Relaxed crystal structures

K2CrRhF6 (Fm-3m), relaxed in r2SCAN+U:
{"group": "Fm-3m", "cell": {"a": 8.409}, "sites": [["K", "8c", 0.25, 0.25, 0.25], ["Rh", "4b", 0.5, 0.5, 0.5], ["Cr", "4a", 0, 0, 0], ["F", "24e", 0.2279, 0, 0]]}

PdCrF6 (I4/m), relaxed in r2SCAN+U:
{"group": "I4/m", "cell": {"a": 5.282, "c": 8.016}, "sites": [["Cr", "2a", 0, 0, 0], ["Pd", "2b", 0, 0, 0.5], ["F", "4e", 0, 0, 0.2341], ["F", "8h", 0.3194, 0.1742, 0]]}
